Relaxed structures: P41212 SiO2(100) on F-43m LiZnN(110)

1 cell of SiO2(100) on 2 of LiZnN(110), with [010] along [001]; the film is strained by +0.2% and −1.9% in the plane and +0.0% along its normal. The learned potential PET-MAD placed the film on the substrate, for up to three pairs of terminations. DFT then relaxed up to 6 Å on each side of the interface, with the rest of the substrate held and the rest of the film rigid, and the same atoms of each slab alone.

The interface (26 Li, 26 N, 32 O, 16 Si and 26 Zn atoms), relaxed in r2SCAN+rVV10:
126
Lattice="0 4.8597 0 -6.8727 0 0 0 0 53.76" pbc="T T F"
Li -3.439 0.002 6.51
Li -0.003 0.002 6.51
N -5.152 3.62 6.868
N -1.715 3.62 6.868
Zn -3.436 2.649 7.025
Zn 0 2.649 7.025
N -3.436 1.208 8.491
N 0 1.208 8.491
Zn -5.156 4.84 8.466
Zn -1.719 4.84 8.466
Li -5.154 2.38 8.604
Li -1.718 2.38 8.604
Li -3.437 0.005 10.223
Li -0.001 0.005 10.223
Zn -6.872 2.446 10.263
Zn -3.436 2.446 10.263
N -5.154 3.646 10.253
N -1.717 3.646 10.253
Zn -5.154 0 11.949
Zn -1.718 0 11.949
N -3.436 1.215 11.949
N 0 1.215 11.949
Li -5.154 2.43 11.949
Li -1.718 2.43 11.949
Li -3.436 0 13.668
Li 0 0 13.668
Zn -3.436 2.43 13.668
Zn 0 2.43 13.668
N -5.154 3.645 13.668
N -1.718 3.645 13.668
Zn -5.154 0 15.386
Zn -1.718 0 15.386
N -3.436 1.215 15.386
N 0 1.215 15.386
Li -5.154 2.43 15.386
Li -1.718 2.43 15.386
Li -3.436 0 17.104
Li 0 0 17.104
Zn -3.436 2.43 17.104
Zn 0 2.43 17.104
N -5.154 3.645 17.104
N -1.718 3.645 17.104
Zn -5.154 0 18.822
Zn -1.718 0 18.822
N -3.436 1.215 18.822
N 0 1.215 18.822
Li -5.154 2.43 18.822
Li -1.718 2.43 18.822
Li -3.436 0 20.54
Li 0 0 20.54
Zn -3.436 2.43 20.54
Zn 0 2.43 20.54
N -5.154 3.645 20.54
N -1.718 3.645 20.54
Zn -5.154 0 22.259
Zn -1.718 0 22.259
N -3.436 1.215 22.259
N 0 1.215 22.259
Li -5.154 2.43 22.259
Li -1.718 2.43 22.259
Zn -3.411 2.433 23.929
Zn -0.017 2.476 23.939
N -5.154 3.646 23.939
Li -0.011 0.044 23.957
N -1.718 3.659 24.019
Li -3.439 4.85 24.067
Li -5.1 2.416 25.528
N -0.018 1.264 25.64
N -3.403 1.156 25.71
Li -1.774 2.405 25.675
Zn -5.286 0.003 25.761
Zn -1.616 0.026 25.812
Zn -6.765 2.606 27.132
N -5.115 3.571 27.249
Zn -3.6 2.368 27.317
Li -3.553 4.779 27.418
N -1.706 3.498 27.512
O -4.09 1.026 28.864
Li -5.405 4.456 28.935
Si -1.522 3.818 29.168
O -1.635 0.537 29.612
O -0.077 3.41 29.929
Si -2.988 1.379 29.967
O -2.642 2.968 30.013
O -3.49 0.989 31.45
Si -6.598 3.094 31.501
O -6.127 1.557 31.669
O -5.3 3.989 31.864
Si -4.881 0.655 32.176
O -0.972 3.409 32.478
O -4.548 0.852 33.737
Si -1.463 3.63 34.012
O -1.892 0.31 34.217
O -2.762 2.739 34.359
Si -3.194 1.2 34.56
O -0.206 3.273 34.957
O -3.649 0.972 36.088
Si -6.633 3.044 36.489
O -6.207 1.504 36.693
O -5.335 3.935 36.837
Si -4.904 0.615 37.036
O -1.018 3.402 37.433
O -4.449 0.844 38.564
Si -1.463 3.63 38.964
O -1.892 0.31 39.169
O -2.762 2.739 39.312
Si -3.194 1.2 39.512
O -0.206 3.273 39.909
O -3.649 0.972 41.04
Si -6.633 3.044 41.441
O -6.207 1.504 41.645
O -5.335 3.935 41.788
Si -4.904 0.615 41.988
O -1.018 3.402 42.385
O -4.441 0.839 43.526
Si -1.424 3.63 43.93
O -1.859 0.318 44.128
O -2.752 2.756 44.264
Si -3.15 1.215 44.436
O -0.136 3.258 44.816
O -3.72 0.922 45.954
Si -5.155 0.454 46.393
Si -0.045 3.022 46.464
O -6.33 1.452 46.577
O -5.424 3.82 46.757
O -1.284 3.376 47.272

The strained slab of P41212 SiO2(100) alone (32 O and 16 Si atoms), relaxed in r2SCAN+rVV10:
48
Lattice="0 4.8597 0 -6.8727 0 0 0 0 32" pbc="T T F"
O -4.755 0.793 6.825
O -2.007 0.383 7.279
O -2.888 2.743 7.377
Si -3.488 1.189 7.569
Si -1.718 3.74 7.558
O -0.292 3.282 8.029
O -3.558 1.028 9.226
Si -6.588 3.03 9.547
O -6.193 1.493 9.75
O -5.295 3.931 9.846
Si -4.865 0.619 10.072
O -1.002 3.417 10.46
O -4.475 0.818 11.63
Si -1.47 3.627 11.997
O -1.899 0.307 12.202
O -2.769 2.736 12.345
Si -3.201 1.196 12.545
O -0.213 3.269 12.942
O -3.656 0.969 14.073
Si -6.64 3.04 14.474
O -6.214 1.5 14.678
O -5.342 3.932 14.822
Si -4.911 0.611 15.021
O -1.025 3.398 15.418
O -4.456 0.841 16.549
Si -1.47 3.627 16.949
O -1.899 0.307 17.154
O -2.769 2.736 17.297
Si -3.201 1.196 17.497
O -0.213 3.269 17.894
O -3.656 0.969 19.025
Si -6.64 3.04 19.426
O -6.214 1.5 19.63
O -5.342 3.932 19.774
Si -4.911 0.611 19.973
O -1.025 3.398 20.37
O -4.448 0.835 21.511
Si -1.431 3.626 21.915
O -1.866 0.315 22.113
O -2.76 2.752 22.249
Si -3.157 1.212 22.421
O -0.143 3.255 22.801
O -3.727 0.919 23.939
Si -5.162 0.45 24.378
Si -0.052 3.018 24.449
O -6.337 1.448 24.562
O -5.431 3.816 24.742
O -1.29 3.373 25.257
